Relaxed surfaces of V12Ni (R-3m)

Miller indices refer to the conventional cell with roughly a = 4.8 Å, c = 26.4 Å. A slab's termination, or an adsorbate's site, needn't be the most stable one. Unless it was free, the lattice is the bulk crystal's, which may come from another functional.

A (10-11) slab (3 Ni and 36 V atoms, net moment 3.7 μB), relaxed in r2SCAN:
39
Lattice="4.7706 0 0 -2.3853 8.9842 0 0 0 26.4582" pbc="T T F"
V 0 2.239 7.303
V 2.385 3.778 7.713
V 2.385 0.298 8.004
V -1.067 6.745 8.612
V 1.067 6.745 8.612
V 0 4.355 8.822
Ni 2.385 8.967 8.972
V 1.198 2.109 9.484
V 3.573 2.109 9.484
V 2.385 4.617 10.018
V 0 8.748 10.531
V 2.385 7.283 10.687
V 0 5.994 10.978
V 0 3.636 11.438
V 2.385 2.409 11.574
V 0 0.88 11.822
V 2.385 5.041 12.563
V -1.209 7.519 12.779
V 1.209 7.519 12.779
Ni 2.385 0.633 13.229
V 1.176 2.732 13.679
V 3.594 2.732 13.679
V 0 5.209 13.895
V 0 0.386 14.636
V 0 7.842 14.885
V 2.385 6.615 15.02
V 2.385 4.257 15.48
V 0 2.968 15.771
V 2.385 1.503 15.927
V 0 5.634 16.44
V -1.188 8.142 16.974
V 1.188 8.142 16.974
Ni 0 1.284 17.486
V 2.385 5.896 17.636
V 1.318 3.506 17.846
V 3.452 3.506 17.846
V 2.385 0.968 18.455
V 0 6.472 18.745
V 2.385 8.011 19.155

A (10-11) slab with H added as an adsorbate (1 H, 6 Ni and 72 V atoms, net moment 7.2 μB), relaxed in r2SCAN with the first 40 atoms held:
79
Lattice="2.3853 8.9842 0 -9.5412 0 0 0 0 26.4582" pbc="T T F"
V -4.771 2.239 6.053
V 0 2.239 6.053
V -7.156 3.778 6.463
V -2.385 3.778 6.463
V -7.156 0.298 6.754
V -2.385 0.298 6.754
V -5.838 6.745 7.362
V -3.703 6.745 7.362
V -1.067 6.745 7.362
V 1.067 6.745 7.362
V -4.771 4.355 7.572
V 0 4.355 7.572
Ni -7.156 8.967 7.722
Ni -2.385 8.967 7.722
V -8.344 2.109 8.234
V -5.968 2.109 8.234
V -3.573 2.109 8.234
V -1.198 2.109 8.234
V -7.156 4.617 8.768
V -2.385 4.617 8.768
V -4.771 8.748 9.281
V 0 8.748 9.281
V -7.156 7.283 9.437
V -2.385 7.283 9.437
V -4.771 5.994 9.728
V 0 5.994 9.728
V -4.771 3.636 10.188
V 0 3.636 10.188
V -7.156 2.409 10.324
V -2.385 2.409 10.324
V -4.771 0.88 10.572
V 0 0.88 10.572
V -7.156 5.041 11.313
V -2.385 5.041 11.313
V -5.98 7.519 11.529
V -3.562 7.519 11.529
V -1.209 7.519 11.529
V 1.209 7.519 11.529
Ni -7.156 0.633 11.979
Ni -2.385 0.633 11.979
V -8.358 2.732 12.436
V -5.947 2.731 12.439
V -3.594 2.729 12.422
V -1.169 2.729 12.423
V -4.77 5.21 12.647
V 0 5.205 12.645
V -4.772 0.381 13.391
V -0.007 0.382 13.391
V -4.777 7.846 13.644
V 0.001 7.836 13.632
V -7.155 6.588 13.765
V -2.386 6.604 13.765
V -2.395 4.25 14.224
V -7.167 4.244 14.28
V -4.776 2.959 14.53
V -0.017 2.96 14.536
V -7.165 1.486 14.682
V -2.388 1.483 14.663
V -4.755 5.626 15.184
V -0.008 5.625 15.179
V -5.976 8.123 15.723
V -3.592 8.132 15.724
V -1.203 8.118 15.718
V 1.177 8.109 15.72
Ni -0.034 1.25 16.214
Ni -4.783 1.262 16.224
V -7.157 5.86 16.387
V -2.384 5.874 16.389
V -3.565 3.513 16.588
V -1.308 3.527 16.635
V -8.363 3.524 16.686
V -6.069 3.542 16.708
V -2.391 0.943 17.204
V -7.173 0.998 17.222
V -4.77 6.459 17.5
V -0.019 6.453 17.498
V -7.159 7.989 17.893
V -2.386 8.013 17.899
H -7.207 2.75 17.968

A (10-11) slab with H added as an adsorbate (1 H, 6 Ni and 72 V atoms, net moment 8.3 μB), relaxed in r2SCAN with the first 40 atoms held:
79
Lattice="2.3853 8.9842 0 -9.5412 0 0 0 0 26.4582" pbc="T T F"
V -4.771 2.239 6.053
V 0 2.239 6.053
V -7.156 3.778 6.463
V -2.385 3.778 6.463
V -7.156 0.298 6.754
V -2.385 0.298 6.754
V -5.838 6.745 7.362
V -3.703 6.745 7.362
V -1.067 6.745 7.362
V 1.067 6.745 7.362
V -4.771 4.355 7.572
V 0 4.355 7.572
Ni -7.156 8.967 7.722
Ni -2.385 8.967 7.722
V -8.344 2.109 8.234
V -5.968 2.109 8.234
V -3.573 2.109 8.234
V -1.198 2.109 8.234
V -7.156 4.617 8.768
V -2.385 4.617 8.768
V -4.771 8.748 9.281
V 0 8.748 9.281
V -7.156 7.283 9.437
V -2.385 7.283 9.437
V -4.771 5.994 9.728
V 0 5.994 9.728
V -4.771 3.636 10.188
V 0 3.636 10.188
V -7.156 2.409 10.324
V -2.385 2.409 10.324
V -4.771 0.88 10.572
V 0 0.88 10.572
V -7.156 5.041 11.313
V -2.385 5.041 11.313
V -5.98 7.519 11.529
V -3.562 7.519 11.529
V -1.209 7.519 11.529
V 1.209 7.519 11.529
Ni -7.156 0.633 11.979
Ni -2.385 0.633 11.979
V -8.378 2.731 12.427
V -5.934 2.727 12.425
V -3.58 2.739 12.419
V -1.189 2.741 12.421
V -4.771 5.21 12.646
V 0 5.214 12.652
V -4.772 0.391 13.392
V 0.001 0.389 13.382
V -4.765 7.831 13.631
V -0.006 7.85 13.648
V -7.163 6.621 13.774
V -2.379 6.582 13.779
V -7.157 4.258 14.212
V -2.386 4.255 14.265
V -4.772 2.984 14.511
V 0.001 2.984 14.517
V -7.152 1.478 14.648
V -2.388 1.517 14.663
V -4.782 5.628 15.207
V 0.005 5.639 15.212
V -5.962 8.143 15.705
V -3.576 8.106 15.713
V -1.192 8.144 15.732
V 1.18 8.182 15.725
Ni -4.794 1.283 16.224
Ni 0.02 1.307 16.244
V -7.16 5.922 16.394
V -2.383 5.863 16.462
V -8.117 3.466 16.638
V -6.19 3.461 16.636
V -3.619 3.542 16.628
V -1.155 3.55 16.635
V -7.157 0.906 17.197
V -2.388 1.043 17.182
V -4.81 6.549 17.509
V 0.036 6.553 17.514
H -2.395 4.478 17.703
V -7.149 8.103 17.895
V -2.395 8.071 17.895

A (10-11) slab (6 Ni and 72 V atoms, net moment 6.9 μB), relaxed in r2SCAN with the first 40 atoms held:
78
Lattice="2.3853 8.9842 0 -9.5412 0 0 0 0 26.4582" pbc="T T F"
V -4.771 2.239 6.053
V 0 2.239 6.053
V -7.156 3.778 6.463
V -2.385 3.778 6.463
V -7.156 0.298 6.754
V -2.385 0.298 6.754
V -5.838 6.745 7.362
V -3.703 6.745 7.362
V -1.067 6.745 7.362
V 1.067 6.745 7.362
V -4.771 4.355 7.572
V 0 4.355 7.572
Ni -7.156 8.967 7.722
Ni -2.385 8.967 7.722
V -8.344 2.109 8.234
V -5.968 2.109 8.234
V -3.573 2.109 8.234
V -1.198 2.109 8.234
V -7.156 4.617 8.768
V -2.385 4.617 8.768
V -4.771 8.748 9.281
V 0 8.748 9.281
V -7.156 7.283 9.437
V -2.385 7.283 9.437
V -4.771 5.994 9.728
V 0 5.994 9.728
V -4.771 3.636 10.188
V 0 3.636 10.188
V -7.156 2.409 10.324
V -2.385 2.409 10.324
V -4.771 0.88 10.572
V 0 0.88 10.572
V -7.156 5.041 11.313
V -2.385 5.041 11.313
V -5.98 7.519 11.529
V -3.562 7.519 11.529
V -1.209 7.519 11.529
V 1.209 7.519 11.529
Ni -7.156 0.633 11.979
Ni -2.385 0.633 11.979
V -8.362 2.73 12.431
V -5.944 2.729 12.431
V -3.594 2.73 12.43
V -1.171 2.728 12.429
V -4.773 5.209 12.643
V -0.001 5.208 12.643
V -4.772 0.383 13.388
V -0.003 0.382 13.388
V -4.77 7.841 13.634
V 0.001 7.839 13.633
V -7.154 6.595 13.768
V -2.385 6.602 13.767
V -7.165 4.248 14.247
V -2.393 4.251 14.239
V -4.78 2.967 14.531
V -0.009 2.966 14.532
V -7.161 1.484 14.674
V -2.388 1.485 14.673
V -4.772 5.631 15.178
V -0.004 5.629 15.177
V -5.978 8.122 15.718
V -3.592 8.121 15.723
V -1.204 8.123 15.717
V 1.179 8.118 15.722
Ni -4.79 1.261 16.232
Ni -0.023 1.261 16.231
V -7.159 5.862 16.389
V -2.385 5.867 16.39
V -8.343 3.506 16.631
V -3.56 3.5 16.616
V -6.082 3.526 16.653
V -1.322 3.523 16.652
V -7.16 0.949 17.216
V -2.391 0.94 17.217
V -4.776 6.467 17.497
V -0.011 6.469 17.499
V -7.156 7.992 17.898
V -2.384 7.999 17.899

A (10-11) slab with S added as an adsorbate (6 Ni, 1 S and 72 V atoms, net moment 7.9 μB), relaxed in r2SCAN with the first 40 atoms held:
79
Lattice="2.3853 8.9842 0 -9.5412 0 0 0 0 26.4582" pbc="T T F"
V -4.771 2.239 6.053
V 0 2.239 6.053
V -7.156 3.778 6.463
V -2.385 3.778 6.463
V -7.156 0.298 6.754
V -2.385 0.298 6.754
V -5.838 6.745 7.362
V -3.703 6.745 7.362
V -1.067 6.745 7.362
V 1.067 6.745 7.362
V -4.771 4.355 7.572
V 0 4.355 7.572
Ni -7.156 8.967 7.722
Ni -2.385 8.967 7.722
V -8.344 2.109 8.234
V -5.968 2.109 8.234
V -3.573 2.109 8.234
V -1.198 2.109 8.234
V -7.156 4.617 8.768
V -2.385 4.617 8.768
V -4.771 8.748 9.281
V 0 8.748 9.281
V -7.156 7.283 9.437
V -2.385 7.283 9.437
V -4.771 5.994 9.728
V 0 5.994 9.728
V -4.771 3.636 10.188
V 0 3.636 10.188
V -7.156 2.409 10.324
V -2.385 2.409 10.324
V -4.771 0.88 10.572
V 0 0.88 10.572
V -7.156 5.041 11.313
V -2.385 5.041 11.313
V -5.98 7.519 11.529
V -3.562 7.519 11.529
V -1.209 7.519 11.529
V 1.209 7.519 11.529
Ni -7.156 0.633 11.979
Ni -2.385 0.633 11.979
V -8.382 2.728 12.433
V -5.941 2.724 12.425
V -3.578 2.735 12.417
V -1.179 2.74 12.434
V -4.771 5.199 12.64
V 0.005 5.212 12.666
V -4.762 0.388 13.389
V -0.007 0.389 13.381
V -4.771 7.823 13.593
V -0.001 7.854 13.661
V -7.179 6.605 13.778
V -2.359 6.595 13.776
V -7.159 4.245 14.225
V -2.38 4.261 14.267
V -4.761 2.957 14.507
V -7.151 1.469 14.642
V 0.001 2.98 14.555
V -2.385 1.519 14.673
V -4.768 5.621 15.167
V 0.006 5.649 15.255
V -5.961 8.132 15.653
V -3.566 8.098 15.651
V -1.168 8.173 15.774
V 1.2 8.179 15.766
Ni -4.807 1.271 16.222
Ni 0.054 1.287 16.251
V -7.137 5.926 16.416
V -2.39 5.904 16.413
V -6.157 3.446 16.641
V -3.584 3.58 16.58
V -8.075 3.412 16.654
V -1.155 3.585 16.675
V -7.13 0.823 17.242
V -2.393 1.041 17.195
V -4.775 6.409 17.494
V 0.031 6.585 17.554
V -6.978 8.128 17.955
V -2.542 8.119 17.951
S -4.754 8.254 19.068

A (10-11) slab with S added as an adsorbate (6 Ni, 1 S and 72 V atoms, net moment 7.4 μB), relaxed in r2SCAN with the first 40 atoms held:
79
Lattice="2.3853 8.9842 0 -9.5412 0 0 0 0 26.4582" pbc="T T F"
V -4.771 2.239 6.053
V 0 2.239 6.053
V -7.156 3.778 6.463
V -2.385 3.778 6.463
V -7.156 0.298 6.754
V -2.385 0.298 6.754
V -5.838 6.745 7.362
V -3.703 6.745 7.362
V -1.067 6.745 7.362
V 1.067 6.745 7.362
V -4.771 4.355 7.572
V 0 4.355 7.572
Ni -7.156 8.967 7.722
Ni -2.385 8.967 7.722
V -8.344 2.109 8.234
V -5.968 2.109 8.234
V -3.573 2.109 8.234
V -1.198 2.109 8.234
V -7.156 4.617 8.768
V -2.385 4.617 8.768
V -4.771 8.748 9.281
V 0 8.748 9.281
V -7.156 7.283 9.437
V -2.385 7.283 9.437
V -4.771 5.994 9.728
V 0 5.994 9.728
V -4.771 3.636 10.188
V 0 3.636 10.188
V -7.156 2.409 10.324
V -2.385 2.409 10.324
V -4.771 0.88 10.572
V 0 0.88 10.572
V -7.156 5.041 11.313
V -2.385 5.041 11.313
V -5.98 7.519 11.529
V -3.562 7.519 11.529
V -1.209 7.519 11.529
V 1.209 7.519 11.529
Ni -7.156 0.633 11.979
Ni -2.385 0.633 11.979
V -8.37 2.733 12.436
V -5.956 2.728 12.415
V -3.591 2.726 12.405
V -1.172 2.733 12.433
V -4.774 5.214 12.645
V 0.003 5.204 12.65
V -4.769 0.41 13.426
V 0.003 0.382 13.373
V -4.773 7.832 13.629
V -0.003 7.827 13.624
V -7.155 6.602 13.782
V -2.392 6.576 13.756
V -2.375 4.247 14.244
V -7.153 4.258 14.257
V 0.01 2.949 14.549
V -4.761 3.035 14.47
V -7.142 1.491 14.669
V -2.393 1.493 14.668
V -4.776 5.634 15.219
V 0.002 5.622 15.201
V -3.58 8.082 15.692
V -1.175 8.081 15.683
V 1.196 8.146 15.713
V -5.945 8.154 15.733
Ni -4.758 1.222 15.994
Ni 0.014 1.28 16.287
V -7.157 5.897 16.415
V -2.395 5.853 16.408
V -8.224 3.534 16.637
V -3.488 3.47 16.649
V -1.234 3.513 16.637
V -5.998 3.471 16.663
V -7.092 0.987 17.238
V -2.433 0.954 17.231
V -0.049 6.534 17.511
V -4.721 6.569 17.539
V -7.174 8.061 17.893
V -2.38 8.275 17.878
S -4.742 1.776 18.143

A (10-11) slab (6 Ni and 72 V atoms, net moment 7.7 μB), relaxed in r2SCAN with the first 40 atoms held:
78
Lattice="2.3853 8.9842 0 -9.5412 0 0 0 0 26.4582" pbc="T T F"
V -4.771 2.239 6.053
V 0 2.239 6.053
V -7.156 3.778 6.463
V -2.385 3.778 6.463
V -7.156 0.298 6.754
V -2.385 0.298 6.754
V -5.838 6.745 7.362
V -3.703 6.745 7.362
V -1.067 6.745 7.362
V 1.067 6.745 7.362
V -4.771 4.355 7.572
V 0 4.355 7.572
Ni -7.156 8.967 7.722
Ni -2.385 8.967 7.722
V -8.344 2.109 8.234
V -5.968 2.109 8.234
V -3.573 2.109 8.234
V -1.198 2.109 8.234
V -7.156 4.617 8.768
V -2.385 4.617 8.768
V -4.771 8.748 9.281
V 0 8.748 9.281
V -7.156 7.283 9.437
V -2.385 7.283 9.437
V -4.771 5.994 9.728
V 0 5.994 9.728
V -4.771 3.636 10.188
V 0 3.636 10.188
V -7.156 2.409 10.324
V -2.385 2.409 10.324
V -4.771 0.88 10.572
V 0 0.88 10.572
V -7.156 5.041 11.313
V -2.385 5.041 11.313
V -5.98 7.519 11.529
V -3.562 7.519 11.529
V -1.209 7.519 11.529
V 1.209 7.519 11.529
Ni -7.156 0.633 11.979
Ni -2.385 0.633 11.979
V -8.378 2.728 12.433
V -5.941 2.726 12.428
V -3.583 2.735 12.416
V -1.18 2.737 12.431
V -4.771 5.206 12.645
V 0.004 5.211 12.652
V -4.772 0.384 13.387
V 0.002 0.387 13.385
V -4.771 7.835 13.63
V -0.002 7.847 13.643
V -7.16 6.615 13.773
V -2.381 6.598 13.773
V -7.152 4.253 14.219
V -2.389 4.255 14.252
V -4.766 2.961 14.51
V 0.002 2.971 14.543
V -7.151 1.477 14.661
V -2.391 1.514 14.667
V -4.764 5.632 15.188
V 0.006 5.635 15.206
V -5.956 8.137 15.712
V -3.563 8.109 15.707
V -1.172 8.15 15.739
V 1.194 8.167 15.728
Ni -4.78 1.277 16.221
Ni 0.026 1.289 16.247
V -7.157 5.914 16.394
V -2.37 5.873 16.404
V -8.097 3.455 16.636
V -6.148 3.477 16.634
V -3.563 3.563 16.573
V -1.178 3.558 16.661
V -7.138 0.909 17.199
V -2.399 1.033 17.184
V -4.778 6.496 17.487
V 0.033 6.513 17.523
V -7.148 8.048 17.904
V -2.391 8.016 17.9

A (10-11) slab with H added as an adsorbate (1 H, 2 Ni and 24 V atoms, net moment 1.9 μB), relaxed in RPBE with the first 15 atoms held:
27
Lattice="4.8511 0 0 -2.4255 8.9866 0 0 0 22.503" pbc="T T F"
V 0 2.198 6.154
V 2.426 3.662 6.575
V 2.426 0.341 6.879
V -1.089 6.727 7.358
V 1.089 6.727 7.358
V 0 4.305 7.583
Ni 2.426 8.959 7.736
V 1.218 2.089 8.378
V 3.633 2.089 8.378
V 2.426 4.567 8.791
V 0 8.712 9.322
V 2.426 7.276 9.454
V 0 6.047 9.744
V 0 3.594 10.259
V 2.426 2.365 10.549
V 0 0.945 10.708
V 2.425 5.046 11.157
V -1.222 7.512 11.659
V 1.221 7.511 11.659
Ni 2.425 0.656 12.24
V -0.002 5.283 12.391
V 1.163 2.936 12.695
V 3.691 2.934 12.692
V -0.002 0.351 13.101
V 2.424 5.646 13.399
V -0.001 7.333 13.849
H 2.429 3.78 13.898

A (10-11) slab with H added as an adsorbate (1 H, 2 Ni and 24 V atoms, net moment 3.4 μB), relaxed in RPBE with the first 15 atoms held:
27
Lattice="4.8511 0 0 -2.4255 8.9866 0 0 0 22.503" pbc="T T F"
V 0 2.198 6.154
V 2.426 3.662 6.575
V 2.426 0.341 6.879
V -1.089 6.727 7.358
V 1.089 6.727 7.358
V 0 4.305 7.583
Ni 2.426 8.959 7.736
V 1.218 2.089 8.378
V 3.633 2.089 8.378
V 2.426 4.567 8.791
V 0 8.712 9.322
V 2.426 7.276 9.454
V 0 6.047 9.744
V 0 3.594 10.259
V 2.426 2.365 10.549
V 0 0.926 10.691
V 2.426 5.069 11.21
V -1.218 7.535 11.618
V 1.218 7.535 11.618
Ni 2.426 0.668 12.269
V 0 5.295 12.452
V 1.129 2.867 12.669
V 3.722 2.867 12.669
V 0 0.29 13.128
V 2.426 6.01 13.418
H 0 3.951 13.768
V 0 7.472 13.832

A (10-11) slab with H added as an adsorbate (1 H, 2 Ni and 24 V atoms, net moment 2.1 μB), relaxed in RPBE with the first 15 atoms held:
27
Lattice="4.8511 0 0 -2.4255 8.9866 0 0 0 22.503" pbc="T T F"
V 0 2.198 6.154
V 2.426 3.662 6.575
V 2.426 0.341 6.879
V -1.089 6.727 7.358
V 1.089 6.727 7.358
V 0 4.305 7.583
Ni 2.426 8.959 7.736
V 1.218 2.089 8.378
V 3.633 2.089 8.378
V 2.426 4.567 8.791
V 0 8.712 9.322
V 2.426 7.276 9.454
V 0 6.047 9.744
V 0 3.594 10.259
V 2.426 2.365 10.549
V 0 0.936 10.67
V 2.426 5.082 11.234
V -1.217 7.569 11.582
V 1.217 7.569 11.582
Ni 2.426 0.682 12.27
V 0 5.388 12.456
V 1.054 2.885 12.655
V 3.797 2.885 12.655
V 0 0.193 13.211
V 2.426 6.18 13.478
V 0 7.533 13.91
H 2.426 7.768 14.535

A (10-11) slab with OH added as an adsorbate (1 H, 2 Ni, 1 O and 24 V atoms, net moment 2.3 μB), relaxed in RPBE with the first 15 atoms held:
28
Lattice="4.8511 0 0 -2.4255 8.9866 0 0 0 22.503" pbc="T T F"
V 0 2.198 6.154
V 2.426 3.662 6.575
V 2.426 0.341 6.879
V -1.089 6.727 7.358
V 1.089 6.727 7.358
V 0 4.305 7.583
Ni 2.426 8.959 7.736
V 1.218 2.089 8.378
V 3.633 2.089 8.378
V 2.426 4.567 8.791
V 0 8.712 9.322
V 2.426 7.276 9.454
V 0 6.047 9.744
V 0 3.594 10.259
V 2.426 2.365 10.549
V -0.001 0.945 10.681
V 2.426 5.05 11.158
V -1.217 7.528 11.647
V 1.218 7.527 11.647
Ni 2.425 0.67 12.244
V 0.001 5.302 12.33
V 1.131 2.926 12.738
V 3.724 2.927 12.736
V -0.001 0.367 13.07
V 2.428 5.606 13.433
V -0.002 7.322 13.816
O 2.427 3.707 14.222
H 2.428 3.506 15.171

A (10-11) slab with OH added as an adsorbate (1 H, 2 Ni, 1 O and 24 V atoms, net moment 1.6 μB), relaxed in RPBE with the first 15 atoms held:
28
Lattice="4.8511 0 0 -2.4255 8.9866 0 0 0 22.503" pbc="T T F"
V 0 2.198 6.154
V 2.426 3.662 6.575
V 2.426 0.341 6.879
V -1.089 6.727 7.358
V 1.089 6.727 7.358
V 0 4.305 7.583
Ni 2.426 8.959 7.736
V 1.218 2.089 8.378
V 3.633 2.089 8.378
V 2.426 4.567 8.791
V 0 8.712 9.322
V 2.426 7.276 9.454
V 0 6.047 9.744
V 0 3.594 10.259
V 2.426 2.365 10.549
V -0.006 0.92 10.674
V 2.443 5.076 11.218
V 1.242 7.545 11.619
V -1.204 7.552 11.616
Ni 2.405 0.676 12.263
V 0.034 5.374 12.416
V 1.079 2.929 12.646
V 3.784 2.923 12.637
V -0.058 0.348 13.06
V 2.448 6.087 13.54
V -0.049 7.417 13.913
O -1.457 6.82 15.185
H -1.884 7.398 15.839

A (10-11) slab (2 Ni and 24 V atoms, net moment 3.5 μB), relaxed in RPBE with the first 15 atoms held:
26
Lattice="4.8511 0 0 -2.4255 8.9866 0 0 0 22.503" pbc="T T F"
V 0 2.198 6.154
V 2.426 3.662 6.575
V 2.426 0.341 6.879
V -1.089 6.727 7.358
V 1.089 6.727 7.358
V 0 4.305 7.583
Ni 2.426 8.959 7.736
V 1.218 2.089 8.378
V 3.633 2.089 8.378
V 2.426 4.567 8.791
V 0 8.712 9.322
V 2.426 7.276 9.454
V 0 6.047 9.744
V 0 3.594 10.259
V 2.426 2.365 10.549
V -0.001 0.931 10.686
V 2.426 5.074 11.212
V -1.218 7.554 11.625
V 1.219 7.553 11.625
Ni 2.425 0.682 12.277
V 0.001 5.334 12.419
V 3.768 2.912 12.647
V 1.094 2.915 12.652
V -0.002 0.313 13.127
V 2.425 5.985 13.427
V 0.002 7.444 13.848

A (11-23) slab (5 Ni and 60 V atoms, net moment 5.5 μB), relaxed in r2SCAN:
65
Lattice="8.2629 0 0 -1.3772 9.1929 0 0 0 26.0765" pbc="T T F"
V -0.232 2.032 7.799
V 3.054 1.978 7.798
V 1.19 4.34 7.849
V 5.658 4.4 7.824
V 1.266 6.998 8.041
V 5.428 8.24 8.499
Ni 2.816 8.685 8.538
V 5.547 1.599 8.738
V -0.544 6.274 8.83
V -0.039 9.094 8.848
V 3.385 6.253 8.859
V 1.419 2.518 9.581
V 4.033 3.68 9.614
V 7.081 3.714 9.609
V 7.47 1.088 10.009
V 5.538 5.971 9.959
V 3.502 1.027 10.08
V 1.378 4.902 10.146
V 1.351 7.491 10.654
Ni 6.887 7.945 10.687
V 4.143 8.376 10.786
V 3.51 5.755 11.303
V 1.397 0.684 11.385
V -0.737 5.748 11.385
V 5.505 1.988 11.528
V 2.767 3.045 11.93
V 0.005 3.064 11.932
V 5.504 4.179 12.12
V 3.466 0.407 12.417
V 7.555 0.393 12.37
V 1.336 5.39 12.616
V 5.519 6.888 12.874
Ni 2.754 7.336 13.038
V -0.01 7.784 13.202
V 5.549 0.089 13.46
V -0.67 5.086 13.706
V 3.42 5.072 13.66
V 1.382 1.301 13.956
V 4.119 2.434 14.147
V 6.881 2.415 14.144
V 1.381 3.492 14.548
V 5.489 4.795 14.692
V 6.246 8.924 14.692
V 1.999 8.918 14.773
V 1.365 6.297 15.29
Ni 6.884 6.728 15.389
V 4.158 7.181 15.422
V 5.507 0.578 15.93
V 3.384 4.452 15.996
V -0.584 4.391 16.067
V -0.03 8.702 16.118
V -0.196 1.765 16.468
V 2.852 1.8 16.463
V 5.466 2.962 16.495
V 5.548 5.578 17.228
V 2.123 8.419 17.217
V 6.053 8.399 17.247
V 1.339 3.881 17.338
Ni 2.692 5.987 17.538
V 0.08 6.432 17.577
V 4.243 7.674 18.035
V 5.696 1.14 18.228
V 1.228 1.08 18.252
V 7.117 3.447 18.277
V 3.832 3.501 18.279

A (01-12) slab (3 Ni and 36 V atoms, net moment 1.8 μB), relaxed in r2SCAN with the first 15 atoms held:
39
Lattice="4.7706 0 0 0 9.2955 0 0 0 26.0598" pbc="T T F"
V 0 2.334 10.888
Ni 2.385 8.071 11.226
V 0 4.513 11.564
V 2.385 5.727 11.958
V 0 7.251 12.413
V 1.178 0.5 12.491
V 3.593 0.5 12.491
V 2.385 3.018 12.542
V 0 2.605 13.856
V 1.207 5.123 13.907
V 3.563 5.123 13.907
V 2.385 7.667 13.984
V 0 9.191 14.439
V 2.385 1.11 14.834
Ni 0 6.847 15.172
V 0 6.47 7.652
V 2.385 4.829 7.878
Ni 0 8.891 7.926
V 1.084 1.837 8.452
V 3.687 1.837 8.452
V 2.385 8.45 8.55
V 0 4.208 8.925
V 1.17 6.352 9.863
V 3.601 6.352 9.863
V 2.385 3.781 10.063
V 0 8.969 10.17
V 2.385 1.132 10.392
V 2.385 3.357 15.501
V 0 4.445 15.963
V 2.385 5.981 16.26
V 0 1.852 16.4
V 1.234 8.564 16.582
V 3.537 8.564 16.582
V 2.385 1.54 17.464
V 0 6.398 17.676
V 1.339 3.992 17.972
V 3.431 3.992 17.972
V 0 0.656 18.506
V 2.385 6.866 18.496

A (11-26) slab (5 Ni and 60 V atoms, net moment 1.8 μB), relaxed in r2SCAN:
65
Lattice="8.2629 0 0 2.7543 10.0786 0 0 0 24.8784" pbc="T T F"
V 5.243 7.252 7.41
V 5.546 2.713 7.875
V 3.019 1.258 8.032
V 8.06 1.311 8.053
V 7.582 6.547 8.134
V 3.579 6.678 8.058
V 9.57 8.625 8.244
Ni 6.805 8.864 8.361
V 2.705 3.947 8.468
V 8.264 3.977 8.481
V 4.153 9.28 8.753
V 5.462 4.964 8.864
V 5.511 0.692 9.064
V 9.65 6.138 9.331
V 1.409 1.758 9.885
V 7.551 0.185 10.149
V 3.461 0.15 10.226
V 5.508 7.419 10.168
V 4.117 2.779 10.325
V 6.891 2.78 10.319
Ni 2.797 7.837 10.313
V 3.46 5.518 10.432
V 7.534 5.537 10.384
V 8.257 8.23 10.504
V 1.383 3.829 10.924
V 4.16 9.612 11.36
V 5.469 4.882 11.547
V 5.525 0.684 11.837
V 9.626 6.277 12.195
V 6.234 9.047 12.34
V 10.3 9.028 12.3
V 2.773 1.651 12.444
V 8.244 1.653 12.434
Ni 6.886 6.691 12.439
V 7.537 4.336 12.539
V 3.472 4.355 12.578
V 4.145 7.106 12.684
V 5.493 2.62 13.041
V 8.302 8.501 13.331
V 1.348 3.771 13.518
V 4.125 9.554 13.955
V 5.515 5.153 14.374
V 10.311 7.865 14.447
V 6.237 7.846 14.494
V 4.126 0.525 14.559
V 6.9 0.526 14.553
Ni 2.711 5.546 14.565
V 3.466 3.119 14.729
V 7.556 3.154 14.653
V 8.264 5.964 14.71
V 1.345 1.546 14.993
V 4.122 7.245 15.547
V 5.506 2.613 15.815
V 8.309 8.419 16.015
V 1.356 4.103 16.125
V 2.803 9.436 16.411
V 5.508 9.406 16.397
Ni 6.966 4.519 16.517
V 4.201 4.758 16.635
V 6.19 6.836 16.744
V 2.957 1.994 16.826
V 7.998 2.047 16.846
V 1.929 6.705 16.82
V 5.471 0.591 17.003
V 8.528 6.131 17.469

A (11-26) slab (5 Ni and 60 V atoms, net moment 2.9 μB), relaxed in r2SCAN:
65
Lattice="8.2629 0 0 2.7543 10.0786 0 0 0 25.2532" pbc="T T F"
V 4.133 7.612 7.231
V 8.263 8.424 7.983
V 3.9 2.15 8.324
V 2.089 6.932 8.28
V 6.166 6.864 8.27
V 7.29 2.107 8.418
V 1.319 3.99 8.495
Ni 6.701 4.351 8.636
V 2.721 9.403 8.619
V 5.594 9.385 8.603
V 4.113 5.034 8.772
V 5.493 0.248 9.238
V 8.229 6.202 9.348
V 1.388 1.553 9.398
V 4.141 7.354 9.946
V 5.468 2.901 10.386
V 2.018 5.736 10.384
V 7.614 1.036 10.549
Ni 2.754 3.323 10.464
V 6.17 5.722 10.491
V 3.428 1.029 10.574
V 6.875 8.335 10.566
V 9.638 8.346 10.558
V 8.245 3.704 10.711
V 4.149 9.369 11.045
V 4.115 5.091 11.527
V 5.465 0.378 11.754
V 8.262 6.219 12.07
V 1.365 1.785 12.326
V 2.079 4.495 12.518
V 6.171 4.516 12.546
Ni 6.886 2.175 12.627
V 2.757 7.22 12.616
V 5.506 7.209 12.637
V 6.184 9.934 12.735
V 10.355 9.913 12.707
V 4.144 2.565 12.927
V 8.263 8.21 13.183
V 8.306 3.973 13.499
V 4.148 9.338 13.726
V 4.114 5.06 14.208
V 5.526 0.646 14.542
V 2.08 3.322 14.679
V 6.158 3.314 14.705
V 6.888 6.083 14.695
V 9.651 6.094 14.687
Ni 2.755 1.027 14.789
V 10.355 8.707 14.762
V 8.303 1.449 14.867
V 6.245 8.693 14.869
V 4.121 7.075 15.307
V 4.121 2.798 15.856
V 8.297 8.227 15.905
V 8.279 4.102 16.015
V 4.15 9.395 16.482
Ni 7.07 0 16.617
V 5.542 5.026 16.634
V 2.669 5.044 16.65
V 4.189 0.36 16.758
V 6.481 2.244 16.835
V 1.608 2.201 16.929
V 6.174 7.497 16.973
V 2.096 7.565 16.983
V 8.262 6.005 17.27
V 4.129 6.817 18.022
